Relaxed structures: Pa-3 PtP2(100) on I4mm Pb2ZrTiO6(110) [perovskite (100)]

1 cell of PtP2(100) on 1 of Pb2ZrTiO6(110), with [010] along [1-11]; the film is strained by +2.6% and −0.5% in the plane and −0.2% along its normal. The learned potential PET-MAD placed the film on the substrate, for up to three pairs of terminations. DFT then relaxed up to 6 Å on each side of the interface, with the rest of the substrate held and the rest of the film rigid, and the same atoms of each slab alone.

The strained slab of Pa-3 PtP2(100) alone (32 P and 16 Pt atoms), relaxed in r2SCAN+rVV10:
48
Lattice="5.7721 0 0 -0.1768 5.7694 0 0 0 34.56" pbc="T T F"
P 0.099 5.58 6.748
P 4.464 2.706 6.761
Pt 0.847 1.95 7.459
Pt 3.734 4.827 7.455
P 3.157 1.319 7.857
P 1.443 4.225 7.864
P 0.261 1.21 9.546
P 4.334 4.102 9.544
Pt 3.765 1.86 10.155
Pt 0.808 4.748 10.153
P 1.521 2.509 10.77
P 3.032 5.377 10.772
P 4.398 2.49 12.389
P 0.157 5.362 12.381
Pt 0.888 1.851 13.008
Pt 3.687 4.735 13.008
P 3.148 1.21 13.629
P 1.445 4.107 13.632
P 0.262 1.209 15.236
P 4.332 4.108 15.232
Pt 3.774 1.85 15.858
Pt 0.8 4.734 15.857
P 1.513 2.488 16.479
P 3.042 5.362 16.485
P 4.398 2.49 18.089
P 0.157 5.362 18.081
Pt 0.888 1.851 18.708
Pt 3.687 4.735 18.708
P 3.148 1.21 19.329
P 1.445 4.107 19.332
P 0.262 1.209 20.936
P 4.332 4.108 20.932
Pt 3.774 1.85 21.558
Pt 0.8 4.734 21.557
P 1.513 2.488 22.178
P 3.042 5.362 22.185
P 4.411 2.504 23.788
P 0.143 5.37 23.784
Pt 0.883 1.843 24.387
Pt 3.691 4.731 24.388
P 3.143 1.196 24.98
P 1.455 4.092 24.988
P 0.257 1.213 26.73
P 4.346 4.123 26.727
Pt 3.73 1.859 27.126
Pt 0.851 4.734 27.132
P 1.593 2.603 27.778
P 2.968 5.477 27.788

The interface (30 O, 32 P, 10 Pb, 16 Pt, 5 Ti and 5 Zr atoms), relaxed in r2SCAN+rVV10:
98
Lattice="5.7721 0 0 -0.1768 5.7694 0 0 0 56" pbc="T T F"
O 0.216 2.483 7.224
O 3.113 5.479 7.232
O 3.178 2.519 7.311
Zr 1.514 4.131 7.308
O 0.097 5.491 7.289
Ti 4.5 1.241 7.408
Pb 1.519 1.359 9.101
Pb 4.305 4.229 9.076
O 4.66 1.079 9.203
O 1.671 3.965 9.255
O 3.076 2.591 11.236
Zr 4.483 1.246 11.284
O 0.354 2.541 11.273
Ti 1.515 4.126 11.276
O 3.079 5.32 11.269
O 0.221 5.396 11.259
O 1.716 3.934 13.201
O 4.691 1.049 13.318
Pb 1.448 1.395 13.259
Pb 4.246 4.279 13.259
Ti 4.495 1.239 15.269
O 0.276 2.449 15.269
O 3.178 2.515 15.269
Zr 1.508 4.136 15.269
O 3.156 5.418 15.269
O 0.105 5.496 15.269
O 4.691 1.049 17.219
Pb 1.448 1.395 17.278
O 1.716 3.934 17.337
Pb 4.246 4.279 17.278
Zr 4.482 1.251 19.287
O 0.358 2.534 19.287
O 3.08 2.611 19.287
Ti 1.52 4.124 19.287
O 3.074 5.334 19.287
O 0.204 5.4 19.287
O 4.682 1.056 21.337
Pb 1.545 1.496 21.34
O 1.727 3.93 21.283
Pb 4.145 4.184 21.391
Ti 4.532 1.205 23.133
O 3.187 2.481 23.213
O 0.214 2.493 23.304
O 3.097 5.51 23.321
Zr 1.448 4.201 23.421
O 0.029 5.599 23.507
Pb 1.679 1.44 25.269
O 1.895 3.747 25.309
Pb 4.134 4.088 25.76
O 4.041 1.654 26.256
P 4.229 1.315 27.817
P 1.223 5.626 27.877
Pt 3.401 4.914 28.405
Pt 0.602 1.953 28.488
P 2.83 2.657 28.925
P -0.12 4.219 28.894
P 5.685 1.308 30.645
P 2.69 5.499 30.627
Pt 3.435 1.973 31.222
Pt 0.454 4.848 31.234
P 1.176 2.619 31.839
P 3.995 4.232 31.836
P 4.082 1.328 33.444
P 1.081 5.48 33.451
Pt 0.549 1.952 34.071
Pt 3.346 4.838 34.071
P 2.788 2.577 34.695
P 5.611 4.191 34.692
P 5.699 1.306 36.299
P 2.7 5.463 36.295
Pt 3.434 1.952 36.92
Pt 0.46 4.836 36.921
P 1.167 2.596 37.541
P 3.993 4.212 37.547
P 4.082 1.328 39.144
P 1.081 5.48 39.151
Pt 0.549 1.952 39.771
Pt 3.346 4.838 39.771
P 2.788 2.577 40.395
P 5.611 4.191 40.391
P 5.699 1.306 41.998
P 2.7 5.463 41.994
Pt 3.434 1.952 42.62
Pt 0.46 4.836 42.62
P 1.167 2.596 43.241
P 3.993 4.212 43.247
P 4.089 1.315 44.847
P 1.094 5.493 44.851
Pt 0.542 1.947 45.449
Pt 3.343 4.841 45.451
P 5.598 4.185 46.043
P 2.772 2.587 46.051
P 5.703 1.301 47.793
P 2.714 5.478 47.789
Pt 3.432 2.003 48.195
Pt 0.47 4.793 48.189
P 1.28 2.679 48.841
P 4.11 4.141 48.85
